Relaxed structures: Cmcm InVO4(010) on P63/mmc MoSe2(0001)

1 cell of InVO4(010) on 4 of MoSe2(0001), with [100] along [1-100]; the film is strained by +0.0% and −0.3% in the plane and +0.7% along its normal. The learned potential PET-MAD placed the film on the substrate, for up to three pairs of terminations. DFT then relaxed up to 6 Å on each side of the interface, with the rest of the substrate held and the rest of the film rigid, and the same atoms of each slab alone.

The interface (10 In, 16 Mo, 40 O, 32 Se and 10 V atoms), relaxed in r2SCAN+rVV10:
108
Lattice="0 5.733 0 -6.6199 0 0 0 0 60.48" pbc="T T F"
Se -4.96 0.955 6.794
Se -1.65 0.955 6.794
Se -6.615 3.822 6.794
Se -3.305 3.822 6.794
Mo -6.617 1.91 8.449
Mo -3.307 1.91 8.449
Mo -4.962 4.777 8.449
Mo -1.652 4.777 8.449
Se -4.962 0.954 10.098
Se -1.653 0.954 10.098
Se -6.617 3.821 10.098
Se -3.307 3.821 10.098
Se -3.31 1.911 13.383
Se 0 1.911 13.383
Se -4.965 4.777 13.383
Se -1.655 4.777 13.383
Mo -4.965 0.956 15.042
Mo -1.655 0.956 15.042
Mo -3.31 3.822 15.042
Mo 0 3.822 15.042
Se -3.31 1.911 16.701
Se 0 1.911 16.701
Se -4.965 4.777 16.701
Se -1.655 4.777 16.701
Se -4.965 0.956 19.945
Se -1.655 0.956 19.945
Se -3.31 3.822 19.945
Se 0 3.822 19.945
Mo -3.31 1.911 21.605
Mo 0 1.911 21.605
Mo -4.965 4.777 21.605
Mo -1.655 4.777 21.605
Se -4.965 0.956 23.264
Se -1.655 0.956 23.264
Se -3.31 3.822 23.264
Se 0 3.822 23.264
Se -6.603 1.9 26.515
Se -3.296 1.899 26.514
Se -4.949 4.781 26.504
Se -1.639 4.777 26.504
Mo -4.95 0.948 28.176
Mo -1.64 0.95 28.172
Mo -6.6 3.819 28.153
Mo -3.298 3.818 28.153
Se -6.605 1.918 29.825
Se -3.294 1.917 29.826
Se -4.948 4.764 29.823
Se -1.639 4.757 29.798
O -0.242 5.639 32.409
O -2.933 5.646 32.452
V -1.573 0.029 33.317
O -1.559 1.669 34.189
O -1.561 4.307 34.451
O -4.871 1.591 34.614
In -6.558 2.959 34.581
In -3.183 2.96 34.581
O -4.872 4.295 34.614
V -4.87 0.077 35.585
O -6.206 0.065 36.566
O -3.531 0.057 36.564
O -2.954 2.888 36.678
O -0.163 2.906 36.68
V -1.559 2.907 37.578
O -1.544 1.435 38.53
O -1.575 4.381 38.532
In -6.524 0.043 38.721
In -3.213 0.041 38.719
O -4.852 1.433 38.911
O -4.886 4.382 38.91
V -4.87 2.908 39.894
O -0.211 0.094 40.833
O -2.907 5.716 40.832
O -6.218 2.85 40.861
O -3.523 2.969 40.86
V -1.56 0.042 41.799
O -1.575 1.515 42.785
O -1.544 4.301 42.783
In -6.524 2.91 42.974
In -3.213 2.907 42.972
O -4.886 1.516 43.164
O -4.852 4.3 43.165
V -4.87 0.042 44.147
O -3.523 0.103 45.113
O -2.907 2.85 45.085
O -0.211 2.961 45.087
O -6.218 5.717 45.115
V -1.56 2.909 46.052
O -1.544 1.435 47.036
O -1.575 4.381 47.039
In -6.524 0.043 47.227
In -3.213 0.041 47.226
O -4.852 1.433 47.418
O -4.886 4.382 47.417
V -4.869 2.908 48.372
O -6.257 2.9 49.275
O -3.482 2.919 49.276
O -2.894 0.043 49.385
O -0.224 0.039 49.385
V -1.56 0.038 50.367
O -1.559 1.559 51.333
O -1.561 4.248 51.33
In -6.486 2.904 51.383
In -3.255 2.902 51.384
O -4.871 1.585 51.679
O -4.87 4.216 51.696
V -4.878 0.039 52.726
O -6.225 0.043 53.608
O -3.55 0.047 53.637

The strained slab of Cmcm InVO4(010) alone (10 In, 40 O and 10 V atoms), relaxed in r2SCAN+rVV10:
60
Lattice="0 5.733 0 -6.6199 0 0 0 0 34.56" pbc="T T F"
O -0.297 0.037 6.64
O -2.985 0.039 6.783
V -1.591 0.04 7.591
O -1.551 1.587 8.636
O -1.552 4.229 8.64
In -6.561 2.908 8.904
In -3.168 2.908 8.897
O -4.866 1.56 8.96
O -4.868 4.256 8.961
V -4.861 0.042 9.918
O -6.193 0.046 10.907
O -3.527 0.039 10.904
O -2.943 2.9 11.006
O -0.163 2.918 11.012
V -1.555 2.909 11.909
O -1.539 1.435 12.866
O -1.57 4.382 12.868
In -6.519 0.043 13.057
In -3.208 0.041 13.056
O -4.848 1.433 13.248
O -4.881 4.382 13.247
V -4.865 2.908 14.23
O -0.206 0.095 15.17
O -6.213 2.85 15.198
O -3.518 2.969 15.197
O -2.902 5.716 15.168
V -1.555 0.042 16.136
O -1.57 1.515 17.122
O -1.539 4.301 17.12
In -6.519 2.91 17.311
In -3.208 2.907 17.309
O -4.881 1.516 17.5
O -4.848 4.3 17.502
V -4.865 0.042 18.484
O -3.518 0.103 19.45
O -2.902 2.85 19.422
O -0.206 2.961 19.423
O -6.213 5.717 19.451
V -1.555 2.909 20.389
O -1.539 1.435 21.373
O -1.57 4.382 21.375
In -6.519 0.043 21.564
In -3.208 0.041 21.562
O -4.848 1.433 21.755
O -4.881 4.382 21.754
V -4.864 2.908 22.708
O -6.252 2.9 23.612
O -3.476 2.92 23.612
O -2.889 0.043 23.721
O -0.219 0.039 23.722
V -1.555 0.039 24.704
O -1.554 1.559 25.67
In -6.481 2.904 25.719
In -3.25 2.902 25.721
O -1.556 4.248 25.667
O -4.866 1.585 26.016
O -4.865 4.217 26.033
V -4.873 0.04 27.063
O -6.22 0.043 27.945
O -3.545 0.047 27.974
